Relaxed crystal structures

CoAl2 (I4/mmm), relaxed in r2SCAN:
{"group": "I4/mmm", "cell": {"a": 3.032, "c": 8.354}, "sites": [["Co", "2a", 0, 0, 0], ["Al", "4e", 0, 0, 0.3456]]}
